Relaxed structures from a DFT study of acetylacetone (enol) adsorbed on bare β-Mo2N(001)

They can include metastable forms and reference structures, such as a clean host or a free molecule. Learned potentials proposed many of the starting structures, and made any amorphous part.

A slab (C5H8Mo64N32O2), relaxed in r2SCAN+rVV10 with the first 48 atoms held:
111
Lattice="12.0144 0 0 0 12.0144 0 0 0 27" pbc="T T F"
Mo 3.004 0 5
Mo 9.011 0 5
Mo 0 3.004 5
Mo 6.007 3.004 5
Mo 3.004 6.007 5
Mo 9.011 6.007 5
Mo 0 9.011 5
Mo 6.007 9.011 5
N 4.505 1.502 5.111
N 10.513 1.502 5.111
N 1.502 4.505 5.111
N 7.509 4.505 5.111
N 4.505 7.509 5.111
N 10.513 7.509 5.111
N 1.502 10.513 5.111
N 7.509 10.513 5.111
Mo 0 0 5.221
Mo 6.007 0 5.221
Mo 3.004 3.004 5.221
Mo 9.011 3.004 5.221
Mo 0 6.007 5.221
Mo 6.007 6.007 5.221
Mo 3.004 9.011 5.221
Mo 9.011 9.011 5.221
Mo 1.502 1.502 6.975
Mo 7.509 1.502 6.975
Mo 4.505 4.505 6.975
Mo 10.513 4.505 6.975
Mo 1.502 7.509 6.975
Mo 7.509 7.509 6.975
Mo 4.505 10.513 6.975
Mo 10.513 10.513 6.975
N 3.004 0 7.085
N 9.011 0 7.085
N 0 3.004 7.085
N 6.007 3.004 7.085
N 3.004 6.007 7.085
N 9.011 6.007 7.085
N 0 9.011 7.085
N 6.007 9.011 7.085
Mo 4.505 1.502 7.196
Mo 10.513 1.502 7.196
Mo 1.502 4.505 7.196
Mo 7.509 4.505 7.196
Mo 4.505 7.509 7.196
Mo 10.513 7.509 7.196
Mo 1.502 10.513 7.196
Mo 7.509 10.513 7.196
N 7.509 1.493 9.037
N 4.507 4.507 9.046
N 1.51 1.501 9.066
Mo 3.019 3.012 9.131
Mo 9.001 2.995 9.149
N 10.506 4.506 9.07
N 1.501 7.512 9.087
N 7.508 7.505 9.078
N 4.507 10.519 9.078
N 10.522 10.511 9.086
Mo 6.022 0.014 9.182
Mo 5.982 5.998 9.177
Mo 12.004 6.018 9.188
Mo 3 9.024 9.188
Mo 9.016 9.007 9.184
Mo 0.018 12.011 9.187
Mo 8.998 0.003 9.306
Mo 0.002 3.005 9.295
Mo 6.013 3.005 9.325
Mo 3.019 6.002 9.313
Mo 9.049 6.045 9.289
Mo 0 9.011 9.316
Mo 6.011 9.014 9.307
Mo 2.999 12.006 9.307
Mo 4.487 1.515 11.011
Mo 10.524 1.506 10.957
Mo 7.468 4.436 11.014
Mo 1.483 4.507 10.958
Mo 4.505 7.519 10.979
Mo 10.507 7.51 10.974
Mo 1.497 10.511 10.968
Mo 7.495 10.506 10.973
Mo 1.435 1.477 11.053
Mo 7.524 1.545 11.098
Mo 4.554 4.5 11.119
Mo 10.575 4.525 11.055
Mo 1.534 7.488 11.073
Mo 7.528 7.543 11.063
Mo 4.501 10.469 11.064
Mo 10.487 10.532 11.072
N 2.948 3.02 11.212
N 9.082 3.012 11.268
N 6.013 6.074 11.31
N 6.02 12.001 11.311
N 0.008 6.039 11.387
N 2.989 9.017 11.385
N 9.021 9.017 11.382
N 12.002 11.99 11.39
O 4.625 1.829 13.116
O 7.141 2.218 13.117
C 6.951 3.703 13.076
H 6.233 1.834 13.286
C 5.516 4.019 13.361
C 4.485 3.1 13.49
H 2.352 3.032 13.689
H 5.352 4.986 13.829
H 8.905 4.002 13.934
C 7.869 4.274 14.141
C 3.222 3.422 14.225
H 7.797 5.364 14.151
H 3.102 4.492 14.39
H 7.606 3.897 15.139
H 3.258 2.913 15.193

A slab (C5H8Mo64N32O2), relaxed in r2SCAN+rVV10 with the first 48 atoms held:
111
Lattice="12.0144 0 0 0 12.0144 0 0 0 27" pbc="T T F"
Mo 3.004 0 5
Mo 9.011 0 5
Mo 0 3.004 5
Mo 6.007 3.004 5
Mo 3.004 6.007 5
Mo 9.011 6.007 5
Mo 0 9.011 5
Mo 6.007 9.011 5
N 4.505 1.502 5.111
N 10.513 1.502 5.111
N 1.502 4.505 5.111
N 7.509 4.505 5.111
N 4.505 7.509 5.111
N 10.513 7.509 5.111
N 1.502 10.513 5.111
N 7.509 10.513 5.111
Mo 0 0 5.221
Mo 6.007 0 5.221
Mo 3.004 3.004 5.221
Mo 9.011 3.004 5.221
Mo 0 6.007 5.221
Mo 6.007 6.007 5.221
Mo 3.004 9.011 5.221
Mo 9.011 9.011 5.221
Mo 1.502 1.502 6.975
Mo 7.509 1.502 6.975
Mo 4.505 4.505 6.975
Mo 10.513 4.505 6.975
Mo 1.502 7.509 6.975
Mo 7.509 7.509 6.975
Mo 4.505 10.513 6.975
Mo 10.513 10.513 6.975
N 3.004 0 7.085
N 9.011 0 7.085
N 0 3.004 7.085
N 6.007 3.004 7.085
N 3.004 6.007 7.085
N 9.011 6.007 7.085
N 0 9.011 7.085
N 6.007 9.011 7.085
Mo 4.505 1.502 7.196
Mo 10.513 1.502 7.196
Mo 1.502 4.505 7.196
Mo 7.509 4.505 7.196
Mo 4.505 7.509 7.196
Mo 10.513 7.509 7.196
Mo 1.502 10.513 7.196
Mo 7.509 10.513 7.196
N 7.511 1.503 9.047
N 10.513 10.504 9.036
Mo 6.022 0.008 9.131
N 1.495 1.504 9.069
N 4.504 4.508 9.087
N 10.511 4.502 9.078
N 1.512 7.508 9.086
N 7.51 7.516 9.079
N 4.514 10.512 9.066
Mo 12.006 12.007 9.145
Mo 2.992 3.014 9.188
Mo 8.985 2.994 9.177
Mo 0.005 6.004 9.184
Mo 6.002 6.02 9.188
Mo 3.021 9.007 9.187
Mo 9.026 9.026 9.184
Mo 3.006 0.001 9.295
Mo 9.017 0 9.325
Mo 0.038 3.041 9.29
Mo 6.023 2.999 9.314
Mo 3.004 6.007 9.316
Mo 9.014 6.01 9.308
Mo 6.002 9.003 9.308
Mo 12.002 9.013 9.305
Mo 10.474 1.431 11.013
Mo 4.487 1.504 10.958
Mo 1.496 4.507 10.975
Mo 7.509 4.517 10.979
Mo 4.501 7.508 10.968
Mo 10.499 7.501 10.974
Mo 1.514 10.517 10.956
Mo 7.49 10.528 11.013
Mo 1.566 1.521 11.054
Mo 7.561 1.498 11.119
Mo 4.539 4.486 11.073
Mo 10.533 4.537 11.063
Mo 1.476 7.528 11.072
Mo 7.505 7.466 11.065
Mo 4.438 10.488 11.053
Mo 10.523 10.55 11.098
N 5.952 0.017 11.211
N 0.069 0.005 11.261
N 9.017 3.071 11.31
N 9.021 8.996 11.314
N 3.012 3.036 11.387
N 0.011 6.013 11.383
N 5.993 6.015 11.385
N 2.99 8.986 11.39
C 9.968 0.694 13.076
O 7.63 10.85 13.117
O 10.147 11.223 13.115
H 9.236 10.845 13.285
C 8.537 1.019 13.364
C 7.498 0.109 13.488
H 5.364 0.056 13.689
H 8.379 1.988 13.829
H 11.928 0.973 13.927
C 10.895 1.257 14.138
H 10.835 2.348 14.148
C 6.237 0.442 14.222
H 6.125 1.514 14.382
H 10.632 0.883 15.136
H 6.27 11.953 15.193

A slab (C5H8Mo64N32O2), relaxed in r2SCAN+rVV10 with the first 48 atoms held:
111
Lattice="12.0144 0 0 0 12.0144 0 0 0 27" pbc="T T F"
Mo 3.004 0 5
Mo 9.011 0 5
Mo 0 3.004 5
Mo 6.007 3.004 5
Mo 3.004 6.007 5
Mo 9.011 6.007 5
Mo 0 9.011 5
Mo 6.007 9.011 5
N 4.505 1.502 5.111
N 10.513 1.502 5.111
N 1.502 4.505 5.111
N 7.509 4.505 5.111
N 4.505 7.509 5.111
N 10.513 7.509 5.111
N 1.502 10.513 5.111
N 7.509 10.513 5.111
Mo 0 0 5.221
Mo 6.007 0 5.221
Mo 3.004 3.004 5.221
Mo 9.011 3.004 5.221
Mo 0 6.007 5.221
Mo 6.007 6.007 5.221
Mo 3.004 9.011 5.221
Mo 9.011 9.011 5.221
Mo 1.502 1.502 6.975
Mo 7.509 1.502 6.975
Mo 4.505 4.505 6.975
Mo 10.513 4.505 6.975
Mo 1.502 7.509 6.975
Mo 7.509 7.509 6.975
Mo 4.505 10.513 6.975
Mo 10.513 10.513 6.975
N 3.004 0 7.085
N 9.011 0 7.085
N 0 3.004 7.085
N 6.007 3.004 7.085
N 3.004 6.007 7.085
N 9.011 6.007 7.085
N 0 9.011 7.085
N 6.007 9.011 7.085
Mo 4.505 1.502 7.196
Mo 10.513 1.502 7.196
Mo 1.502 4.505 7.196
Mo 7.509 4.505 7.196
Mo 4.505 7.509 7.196
Mo 10.513 7.509 7.196
Mo 1.502 10.513 7.196
Mo 7.509 10.513 7.196
Mo 9.011 9.009 8.901
N 1.494 1.495 9.091
N 7.508 1.495 9.079
N 4.511 4.512 9.094
N 10.513 4.494 9.074
N 1.498 7.504 9.079
N 7.508 7.51 9.062
N 4.499 10.51 9.072
N 10.502 10.511 9.06
Mo 5.996 0.012 9.18
Mo 3.003 3.008 9.184
Mo 9.012 2.99 9.189
Mo 0.013 5.991 9.177
Mo 6.031 6.03 9.221
Mo 3.002 9.005 9.19
Mo 11.987 11.997 9.214
Mo 3.004 0.004 9.305
Mo 6.012 3.008 9.314
Mo 12.013 2.996 9.314
Mo 3.002 6.008 9.316
Mo 8.989 5.976 9.285
Mo 6.005 9.017 9.307
Mo 12.002 9.006 9.308
Mo 9.014 12.003 9.328
N 9.013 9.053 10.892
Mo 4.492 1.512 10.98
Mo 10.51 1.506 10.979
Mo 1.506 4.506 10.985
Mo 7.511 4.481 10.978
Mo 4.48 7.509 10.971
Mo 10.452 7.56 11.001
Mo 7.487 10.441 10.997
Mo 1.518 10.512 10.963
Mo 1.522 1.506 11.077
Mo 7.505 1.505 11.066
Mo 4.51 4.507 11.081
Mo 10.53 4.521 11.055
Mo 1.503 7.5 11.065
Mo 7.492 7.458 11.114
Mo 4.498 10.545 11.055
Mo 10.619 10.515 11.107
N 0.044 0.037 11.409
N 5.981 0.032 11.354
N 3.006 3.016 11.384
N 9.02 3.007 11.376
N 0.012 6.006 11.364
N 5.989 5.986 11.41
N 3.005 9.021 11.375
O 7.686 10.03 13.017
C 10.129 8.322 13.092
O 10.22 9.804 13.148
C 7.56 8.659 13.166
C 8.736 7.854 13.256
H 9.264 10.108 13.275
H 5.439 8.707 13.532
H 8.629 6.902 13.767
H 0.108 8.129 13.868
H 6.213 7.182 14.015
C 6.342 8.264 13.969
H 11.124 6.684 14.067
C 11.114 7.775 14.099
H 6.434 8.652 14.99
H 10.865 8.099 15.117

A slab (C5H8Mo64N32O2), relaxed in rev-vdW-DF2 with the first 48 atoms held:
111
Lattice="12.0456 0 0 0 12.0456 0 0 0 27.0702" pbc="T T F"
Mo 3.012 0 5.013
Mo 9.034 0 5.013
Mo 0 3.012 5.013
Mo 6.023 3.012 5.013
Mo 3.012 6.023 5.013
Mo 9.034 6.023 5.013
Mo 0 9.034 5.013
Mo 6.023 9.034 5.013
N 4.517 1.506 5.124
N 10.54 1.506 5.124
N 1.506 4.517 5.124
N 7.529 4.517 5.124
N 4.517 7.529 5.124
N 10.54 7.529 5.124
N 1.506 10.54 5.124
N 7.529 10.54 5.124
Mo 0 0 5.235
Mo 6.023 0 5.235
Mo 3.012 3.012 5.235
Mo 9.034 3.012 5.235
Mo 0 6.023 5.235
Mo 6.023 6.023 5.235
Mo 3.012 9.034 5.235
Mo 9.034 9.034 5.235
Mo 1.506 1.506 6.993
Mo 7.529 1.506 6.993
Mo 4.517 4.517 6.993
Mo 10.54 4.517 6.993
Mo 1.506 7.529 6.993
Mo 7.529 7.529 6.993
Mo 4.517 10.54 6.993
Mo 10.54 10.54 6.993
N 3.012 0 7.103
N 9.034 0 7.103
N 0 3.012 7.103
N 6.023 3.012 7.103
N 3.012 6.023 7.103
N 9.034 6.023 7.103
N 0 9.034 7.103
N 6.023 9.034 7.103
Mo 4.517 1.506 7.215
Mo 10.54 1.506 7.215
Mo 1.506 4.517 7.215
Mo 7.529 4.517 7.215
Mo 4.517 7.529 7.215
Mo 10.54 7.529 7.215
Mo 1.506 10.54 7.215
Mo 7.529 10.54 7.215
Mo 9.033 9.033 8.934
N 1.5 1.501 9.116
N 7.528 1.499 9.107
N 4.523 4.523 9.119
N 10.541 4.507 9.101
N 1.502 7.524 9.106
N 7.526 7.527 9.083
N 4.512 10.539 9.1
N 10.532 10.54 9.085
Mo 6.013 0.012 9.204
Mo 3.011 3.016 9.205
Mo 9.035 3 9.21
Mo 0.011 6.009 9.201
Mo 6.044 6.043 9.244
Mo 3.01 9.03 9.211
Mo 12.024 12.032 9.235
Mo 3.012 0.004 9.325
Mo 6.026 3.014 9.335
Mo 12.043 3.004 9.333
Mo 3.01 6.023 9.335
Mo 9.01 5.99 9.302
Mo 6.019 9.038 9.324
Mo 12.035 9.032 9.326
Mo 9.04 12.035 9.345
N 9.036 9.073 10.93
Mo 4.505 1.514 11.021
Mo 10.538 1.51 11.017
Mo 1.509 4.518 11.024
Mo 7.528 4.494 11.018
Mo 4.493 7.527 11.01
Mo 10.482 7.575 11.034
Mo 1.522 10.541 11.002
Mo 7.507 10.471 11.033
Mo 1.521 1.509 11.109
Mo 7.524 1.508 11.1
Mo 4.519 4.519 11.113
Mo 10.553 4.53 11.089
Mo 1.506 7.521 11.098
Mo 7.516 7.485 11.144
Mo 10.637 10.538 11.14
Mo 4.508 10.567 11.089
N 0.037 0.029 11.425
N 5.997 0.027 11.375
N 3.012 3.021 11.399
N 9.041 3.013 11.393
N 0.009 6.02 11.384
N 6.008 6.005 11.428
N 3.011 9.042 11.394
C 10.158 8.346 13.134
O 7.711 10.053 13.06
C 7.581 8.671 13.206
O 10.242 9.834 13.184
C 8.765 7.869 13.29
H 9.267 10.138 13.309
H 5.452 8.722 13.592
H 8.662 6.907 13.802
H 0.119 8.155 13.91
C 6.367 8.28 14.024
H 11.157 6.702 14.121
H 6.239 7.189 14.078
C 11.147 7.802 14.144
H 6.471 8.675 15.051
H 10.897 8.136 15.167

A slab (C5H8Mo64N32O2), relaxed in vdW-DF2 with the first 48 atoms held:
111
Lattice="12.3616 0 0 0 12.3616 0 0 0 27.7803" pbc="T T F"
Mo 3.091 0 5.144
Mo 9.271 0 5.144
Mo 0 3.091 5.144
Mo 6.181 3.091 5.144
Mo 3.091 6.181 5.144
Mo 9.271 6.181 5.144
Mo 0 9.271 5.144
Mo 6.181 9.271 5.144
N 4.635 1.545 5.259
N 10.817 1.545 5.259
N 1.545 4.635 5.259
N 7.726 4.635 5.259
N 4.635 7.726 5.259
N 10.817 7.726 5.259
N 1.545 10.817 5.259
N 7.726 10.817 5.259
Mo 0 0 5.372
Mo 6.181 0 5.372
Mo 3.091 3.091 5.372
Mo 9.271 3.091 5.372
Mo 0 6.181 5.372
Mo 6.181 6.181 5.372
Mo 3.091 9.271 5.372
Mo 9.271 9.271 5.372
Mo 1.545 1.545 7.177
Mo 7.726 1.545 7.177
Mo 4.635 4.635 7.177
Mo 10.817 4.635 7.177
Mo 1.545 7.726 7.177
Mo 7.726 7.726 7.177
Mo 4.635 10.817 7.177
Mo 10.817 10.817 7.177
N 3.091 0 7.29
N 9.271 0 7.29
N 0 3.091 7.29
N 6.181 3.091 7.29
N 3.091 6.181 7.29
N 9.271 6.181 7.29
N 0 9.271 7.29
N 6.181 9.271 7.29
Mo 4.635 1.545 7.404
Mo 10.817 1.545 7.404
Mo 1.545 4.635 7.404
Mo 7.726 4.635 7.404
Mo 4.635 7.726 7.404
Mo 10.817 7.726 7.404
Mo 1.545 10.817 7.404
Mo 7.726 10.817 7.404
Mo 9.268 9.274 9.161
N 7.725 7.73 9.338
N 10.803 10.818 9.34
N 1.537 1.539 9.372
N 7.727 1.537 9.363
N 4.645 4.643 9.377
N 10.817 4.629 9.356
Mo 0.019 6.159 9.448
N 1.542 7.72 9.356
N 4.634 10.813 9.354
Mo 6.175 0.01 9.46
Mo 3.09 3.095 9.453
Mo 9.274 3.08 9.462
Mo 6.207 6.201 9.5
Mo 3.089 9.266 9.458
Mo 12.337 12.348 9.488
Mo 3.096 0.007 9.613
Mo 6.183 3.091 9.626
Mo 12.36 3.084 9.625
Mo 3.088 6.177 9.622
Mo 9.243 6.153 9.604
Mo 6.187 9.277 9.622
Mo 12.355 9.272 9.611
Mo 9.284 12.358 9.642
N 9.265 9.302 11.211
Mo 4.617 1.558 11.327
Mo 10.808 1.56 11.33
Mo 1.55 4.634 11.332
Mo 7.732 4.598 11.328
Mo 4.595 7.727 11.311
Mo 10.755 7.796 11.326
Mo 7.722 10.732 11.342
Mo 1.577 10.811 11.308
Mo 1.561 1.544 11.418
Mo 7.712 1.541 11.412
Mo 4.639 4.641 11.424
Mo 10.834 4.652 11.4
Mo 7.692 7.649 11.445
Mo 1.54 7.709 11.402
Mo 10.944 10.825 11.444
Mo 4.635 10.856 11.398
N 0.05 0.039 11.737
N 6.148 0.036 11.685
N 3.089 3.102 11.706
N 9.278 3.09 11.702
N 0.009 6.176 11.688
N 6.153 6.152 11.747
N 3.093 9.279 11.697
O 7.902 10.325 13.433
C 10.375 8.506 13.505
O 10.58 10.046 13.546
C 7.813 8.983 13.733
C 8.948 8.152 13.768
H 9.69 10.424 13.769
H 5.66 8.995 14.016
H 8.815 7.19 14.255
H 0.008 8.232 14.316
C 11.343 7.941 14.548
C 6.554 8.602 14.507
H 11.296 6.849 14.552
H 6.45 7.521 14.622
H 6.604 9.056 15.504
H 11.104 8.306 15.554
